Relaxed surfaces of InCl (I-42m)

Miller indices refer to the conventional cell with roughly a = 7.1 Å, c = 9.2 Å. A slab's termination, or an adsorbate's site, needn't be the most stable one. Unless it was free, the lattice is the bulk crystal's, which may come from another functional.

A (001) slab (12 Cl and 12 In atoms), relaxed in r2SCAN+rVV10:
24
Lattice="7.0778 0 0 0 7.0778 0 0 0 26.3617" pbc="T T F"
In 1.624 1.624 7.161
In 5.454 5.454 7.161
Cl 3.539 3.539 8.266
Cl 3.539 0 8.678
Cl 0 3.539 8.678
Cl 0 0 9.043
In 5.146 1.932 10.207
In 1.932 5.146 10.207
In 1.915 1.915 11.649
In 5.163 5.163 11.649
Cl 0 0 12.815
Cl 3.539 0 13.181
Cl 0 3.539 13.181
Cl 3.539 3.539 13.547
In 5.454 1.624 14.712
In 1.624 5.454 14.712
In 1.607 1.607 16.155
In 5.471 5.471 16.155
Cl 3.539 3.539 17.319
Cl 3.539 0 17.684
Cl 0 3.539 17.684
Cl 0 0 18.096
In 5.163 1.915 19.2
In 1.915 5.163 19.2

A (101) slab (12 Cl and 12 In atoms), relaxed in r2SCAN+rVV10:
24
Lattice="6.7139 0 0 2.9833 6.0147 0 0 0 29.3254" pbc="T T F"
In 6.618 1.036 7.108
Cl 2.772 0.927 7.53
In 3.267 3.712 7.817
Cl 7.164 3.61 8.073
Cl 6.206 0.185 9.85
In 6.29 5.933 10.025
Cl 3.828 2.845 10.44
In 6.792 2.797 11.12
In 2.741 4.361 12.727
Cl 0.826 0.97 13.381
In 3.732 0.535 13.477
Cl 5.422 3.925 13.615
Cl 3.031 2.442 15.71
In 6.818 2.449 15.848
Cl 7.72 5.246 15.944
In 3.831 5.037 16.598
In 3.433 0.713 18.205
Cl 4.706 3.39 18.885
In 7.561 2.556 19.301
Cl 6.033 0.078 19.475
Cl 2.539 0.741 21.252
In 4.179 4.278 21.509
Cl 6.894 3.483 21.795
In 5.087 0.086 22.217

A (114) slab (24 Cl and 24 In atoms), relaxed in r2SCAN+rVV10 with the first 20 atoms held:
48
Lattice="10.0095 0 0 5.0047 10.9644 0 0 0 26.4223" pbc="T T F"
In 7.719 9.762 11.081
In 12.3 9.762 11.081
In 10.009 1.849 11.256
In 5.005 1.463 11.428
Cl 5.005 4.413 11.378
Cl 10.009 4.721 12.067
Cl 2.502 2.283 12.744
Cl 7.507 2.283 12.744
In 2.714 5.194 13.124
In 7.296 5.194 13.124
In 10.009 8.244 13.298
Cl 5.005 10.809 13.421
In 5.005 7.858 13.471
Cl 5.005 0.152 14.11
Cl 7.507 8.678 14.786
Cl 12.512 8.678 14.786
In 2.291 0.625 15.167
In 7.719 0.625 15.167
In 5.005 3.676 15.341
Cl 10.009 6.24 15.463
In 5.005 0.184 7.119
Cl 10.009 2.672 7.342
In 5.005 10.802 7.285
Cl 5.005 2.943 7.823
Cl 2.523 0.527 8.687
Cl 7.486 0.527 8.687
In 2.326 3.296 8.994
In 7.684 3.296 8.994
In 5.005 6.408 9.207
Cl 10.009 9.017 9.332
In 10.009 6.125 9.407
Cl 5.005 9.341 9.965
Cl 7.486 6.882 10.725
Cl 12.533 6.882 10.725
In 10.009 3.328 15.531
Cl 5.005 6.545 16.17
Cl 2.513 4.057 16.848
Cl 7.496 4.057 16.848
In 7.696 6.97 17.223
In 12.323 6.97 17.223
In 10.009 9.785 17.411
In 5.005 10.296 17.381
Cl 5.005 1.624 17.459
Cl 10.009 1.982 18.264
Cl 7.529 10.43 18.839
Cl 12.49 10.43 18.839
In 2.737 2.251 19.309
In 7.273 2.251 19.309

A (103) slab (16 Cl and 16 In atoms), relaxed in r2SCAN+rVV10 with the first 12 atoms held:
32
Lattice="7.0778 0 0 3.5389 11.5214 0 0 0 25.5338" pbc="T T F"
Cl 3.539 6.015 11.053
In 1.919 0.243 11.41
In 5.458 8.233 11.374
Cl 7.078 2.461 11.732
Cl 3.539 2.608 12.08
In 8.698 8.779 12.669
In 1.62 4.697 12.865
Cl 3.539 10.868 13.454
Cl 7.078 11.015 13.802
In 5.458 1.711 14.124
In 5.458 5.242 14.16
Cl 3.539 7.461 14.481
In 5.176 10.422 7.194
Cl 3.365 1.005 8.159
Cl 6.922 1.004 8.248
In 8.988 6.824 8.661
In 1.598 2.949 8.917
Cl 7.109 9.002 8.959
Cl 3.574 9.138 9.351
In 5.104 3.837 9.889
In 8.674 11.219 10.105
Cl 7.076 5.899 10.699
Cl 7.076 7.577 14.835
In 1.597 2.257 15.429
In 5.104 9.639 15.645
Cl 3.574 4.338 16.182
Cl 7.109 4.473 16.575
In 8.676 10.527 16.617
In 8.988 6.652 16.873
Cl 3.383 0.951 17.286
Cl 6.904 0.949 17.375
In 5.176 3.054 18.34

A (112) slab (16 Cl and 16 In atoms), relaxed in r2SCAN+rVV10 with the first 16 atoms held:
32
Lattice="6.7139 0 0 0 10.0095 0 0 0 26.2976" pbc="T T F"
Cl 6.221 5.005 10.506
Cl 5.718 0 11.069
In 1.987 0 11.17
In 2.302 5.005 11.452
In 4.946 2.714 11.932
In 4.946 7.296 11.932
Cl 1.121 2.502 12.455
Cl 1.121 7.507 12.455
Cl 3.238 0 13.842
Cl 2.735 5.005 14.405
In 5.718 5.005 14.506
In 6.033 0 14.788
In 1.963 2.291 15.268
In 1.963 7.719 15.268
Cl 4.852 2.502 15.792
Cl 4.852 7.507 15.792
Cl 2.389 0 7.216
Cl 2.033 5.005 7.552
In 4.898 5.005 7.764
In 5.077 0 8.023
In 1.268 2.369 8.553
In 1.268 7.641 8.553
Cl 4.019 2.529 9.152
Cl 4.019 7.481 9.152
Cl 0.3 5.005 17.128
In 2.543 0 17.775
Cl 6.43 0 17.781
In 3.025 5.005 17.948
In 5.868 2.739 18.716
In 5.868 7.271 18.716
Cl 1.955 2.524 19.101
Cl 1.955 7.485 19.101

A (310) slab (20 Cl and 20 In atoms), relaxed in r2SCAN+rVV10 with the first 16 atoms held:
40
Lattice="8.9509 0 0 -4.4754 11.1909 0 0 0 26.9338" pbc="T T F"
In 3.773 3.263 11.646
Cl -1.86 8.953 11.836
Cl 1.86 8.953 11.836
In -0.702 3.452 12.025
In 5.178 6.904 12.86
Cl 2.238 1.119 12.955
Cl 6.713 1.119 12.955
In 0.702 6.525 13.049
In 3.773 9.977 13.885
Cl 2.615 4.476 14.074
Cl 6.336 4.476 14.074
In -0.702 10.166 14.263
In 0.702 2.427 15.098
Cl -2.238 7.834 15.193
Cl 2.238 7.834 15.193
In 5.178 2.049 15.287
In -0.078 0.413 7.37
Cl -2.774 9.681 8.392
Cl 2.409 9.885 8.374
In 0.368 4.13 8.615
Cl 1.939 1.977 9.476
Cl 7.316 2.115 9.53
In -0.749 7.881 9.486
In 3.782 7.977 9.935
In 5.316 0.228 10.334
Cl 2.03 5.453 10.564
Cl -2.129 5.599 10.664
In -3.785 11.03 10.915
In -0.646 5.362 16.042
Cl 1.913 0.119 16.412
Cl 2.696 11.115 16.384
In 3.708 5.567 16.651
In 0.652 9.034 17.253
Cl 6.912 3.302 17.422
In 5.438 8.69 17.522
Cl 1.776 3.73 17.689
In -0.289 1.321 18.371
Cl -1.427 6.771 18.466
Cl 2.232 7.258 18.728
In 0.575 5.336 19.838

A (211) slab (16 Cl and 16 In atoms), relaxed in r2SCAN+rVV10 with the first 12 atoms held:
32
Lattice="6.7139 0 0 2.2359 11.1899 0 0 0 26.1509" pbc="T T F"
In 8.142 9.547 11.349
Cl 3.357 3.358 11.646
Cl 4.223 8.701 11.772
In 6.246 2.984 12.07
Cl 1.743 6.22 13.013
In 5.474 6.311 12.967
Cl 0.374 0.374 13.138
In 5.498 11.001 13.183
In 2.176 3.579 14.333
Cl 6.34 8.58 14.63
Cl 4.971 2.733 14.756
In 2.515 8.206 15.054
In 5.84 0.173 7.11
Cl 5.443 10.753 7.579
In 5.96 3.658 7.973
Cl 1.926 3.181 8.378
Cl 2.065 9.126 8.57
In 4.769 8.165 8.786
Cl 5.56 1.293 9.788
In 2.44 0.967 9.993
Cl 6.424 5.543 10.039
In 2.569 5.626 10.14
Cl 2.382 0.359 15.993
In 6.269 0.464 16.046
In 6.355 5.109 16.054
Cl 3.285 5.492 16.223
Cl 7.156 2.89 17.646
In 3.19 2.458 17.652
In 6.232 9.192 17.761
Cl 2.33 8.469 18.041
Cl 5.81 6.496 18.485
In 3.022 6 19.011
